Relaxed point defects in LiCa6LaTi8O24 (Pm)

Each is one defect in a periodic cell, named by the atoms that it adds and removes. Nearby atoms may have rearranged, and its site needn't be the most stable one. Unless it was free, the lattice is the bulk crystal's, which may come from another functional.

One interstitial H atom (Ca12HLa2Li2O48Ti16, charge +1), loosely relaxed in r2SCAN:
81
Lattice="7.5182 0 -7.7108 7.6239 -7.6304 0.0259 -7.6239 -7.6304 -0.0259" pbc="T T T"
O 9.216 -9.905 -7.661
O 5.999 -9.205 -7.679
O 5.991 -6.07 -7.68
O 13.567 -6.076 -7.668
O 9.223 -5.365 -7.664
O 5.953 -1.57 -7.693
O 9.215 -12.883 -7.645
Ca 4.025 -7.631 -7.579
Ca 11.511 -7.628 -7.564
O 9.208 -2.378 -7.64
H 1.508 -7.626 -7.274
O 1.908 -7.621 -6.37
O 3.778 -9.728 -6.054
O 3.779 -13.134 -6.037
O 5.935 -11.447 -6.027
O 9.654 -7.629 -6.001
O 3.778 -5.525 -6.048
O 5.933 -3.819 -6.028
O 3.78 -2.114 -6.044
Ti 5.712 -13.364 -5.896
Ti 1.839 -9.673 -5.857
Ti 5.716 -9.523 -5.873
Ti 9.459 -9.526 -5.878
Ti 5.715 -5.728 -5.876
Ti 9.463 -5.747 -5.882
Ti 1.84 -5.585 -5.867
Ti 5.716 -1.886 -5.893
O -2.132 -7.633 -5.473
O 1.766 -11.465 -5.351
O -0.029 -9.446 -5.393
O 7.603 -9.43 -5.357
O 5.489 -7.633 -5.438
O -0.027 -5.809 -5.402
O 7.604 -5.826 -5.36
O 1.767 -3.788 -5.353
Ca 3.708 -11.48 -4.046
Ca 7.435 -11.425 -3.971
Ca 3.702 -3.781 -4.041
Ca 7.427 -3.821 -3.972
La 0.069 -7.638 -3.851
O 5.41 -13.089 -3.777
O 5.401 -9.848 -3.783
O 2.158 -9.152 -3.838
Ca -3.708 -7.628 -3.751
La 7.738 -7.636 -3.788
O 2.148 -6.11 -3.848
O 5.41 -5.429 -3.785
O 5.399 -2.189 -3.774
O 2.147 -13.717 -3.744
Ca 3.955 -7.63 -3.669
O 2.157 -1.545 -3.738
O -0.014 -13.03 -2.173
O 2.279 -11.436 -2.151
O -0.008 -9.869 -2.2
O -1.694 -7.635 -2.205
O 5.949 -7.635 -2.197
O -0.008 -5.4 -2.204
O 2.276 -3.832 -2.151
O -0.017 -2.236 -2.173
Ti -1.953 -9.57 -1.97
Ti 5.675 -9.587 -1.953
Ti 1.902 -9.503 -1.955
Ti -1.959 -5.685 -1.965
Ti 1.907 -5.721 -1.961
Ti 1.91 -13.335 -1.904
Ti 5.667 -5.668 -1.947
Ti 1.904 -1.882 -1.893
O 1.452 -7.631 -1.661
O -3.815 -9.23 -1.55
O 3.802 -9.206 -1.579
O 3.803 -6.062 -1.589
O -3.815 -6.041 -1.562
O -2.155 -11.449 -1.514
O -2.156 -3.822 -1.515
O 1.44 -0.002 -1.477
Li 7.173 -7.633 -0.555
Li -0.259 -7.628 -0.475
Ca -0.116 -11.412 -0.228
Ca -0.112 -3.849 -0.231
Ca 3.648 -11.419 -0.07
Ca 3.645 -3.831 -0.074

One interstitial H atom (Ca12HLa2Li2O48Ti16, charge -1), loosely relaxed in r2SCAN:
81
Lattice="7.5182 0 -7.7108 7.6239 -7.6304 0.0259 -7.6239 -7.6304 -0.0259" pbc="T T T"
O 5.975 -13.726 -7.691
O 9.224 -13.022 -7.659
O 9.198 -9.934 -7.662
O 6 -9.192 -7.703
O 5.984 -6.066 -7.699
O 9.189 -5.371 -7.683
O 5.962 -1.591 -7.688
Ca 3.979 -7.616 -7.586
Ca 11.5 -7.64 -7.523
H 0.684 -8.259 -6.86
O 3.806 -9.757 -6.124
O 11.417 -5.521 -6.055
O 3.831 -5.398 -6.068
O 3.794 -2.13 -6.073
O 5.975 -11.463 -6.047
Ti 1.678 -9.339 -6.032
O 9.648 -7.635 -5.99
O 6.005 -3.811 -6.036
Ti 5.708 -13.376 -5.903
Ti 5.661 -9.538 -5.913
Ti 9.441 -9.529 -5.863
Ti 1.86 -5.705 -5.88
Ti 5.711 -5.719 -5.899
Ti 9.443 -5.654 -5.868
Ti 5.711 -1.906 -5.887
O 2.407 -7.554 -5.824
O 1.733 -11.44 -5.48
O -2.144 -7.636 -5.46
O 5.492 -7.624 -5.474
O 7.594 -9.443 -5.359
O -0.005 -5.859 -5.399
O 7.593 -5.841 -5.356
O 1.757 -3.825 -5.41
O -0.073 -9.493 -5.225
Ca 3.599 -11.394 -4.114
Ca 3.657 -3.812 -4.083
Ca 7.447 -11.441 -4.017
Ca 7.489 -3.828 -3.988
O 2.158 -13.663 -3.8
O 5.386 -13.045 -3.799
O 5.358 -9.841 -3.796
O 2.149 -9.239 -3.775
La 7.731 -7.654 -3.829
La 0.081 -7.624 -3.793
Ca 3.861 -7.639 -3.828
O 2.155 -6.017 -3.771
O 5.39 -5.435 -3.78
O 5.342 -2.217 -3.77
O 2.177 -1.611 -3.808
Ca -3.729 -7.641 -3.746
O -0.018 -13.033 -2.184
O -0.032 -9.887 -2.188
O -1.699 -7.631 -2.233
O 5.934 -7.645 -2.222
O -0.025 -5.388 -2.212
O 2.297 -3.838 -2.16
O -0.028 -2.252 -2.214
O 2.265 -11.459 -2.129
Ti -1.965 -9.597 -1.981
Ti 5.654 -9.565 -1.966
Ti -1.975 -5.66 -1.995
Ti 5.648 -5.697 -1.954
Ti 1.904 -13.365 -1.938
Ti 1.893 -9.51 -1.942
Ti 1.913 -5.717 -1.927
Ti 1.91 -1.909 -1.928
O 9.079 -7.648 -1.669
O -3.821 -9.193 -1.584
O 1.426 -7.638 -1.642
O -3.819 -6.061 -1.592
O -2.169 -11.462 -1.488
O 3.795 -9.222 -1.538
O 3.802 -6.07 -1.541
O -2.172 -3.82 -1.508
Li -0.291 -7.631 -0.48
Li 7.351 -7.648 -0.436
Ca -0.115 -3.832 -0.257
Ca -0.095 -11.459 -0.237
Ca 3.612 -11.42 -0.076
Ca 3.612 -3.823 -0.04
O 1.74 -2.415 -0.041
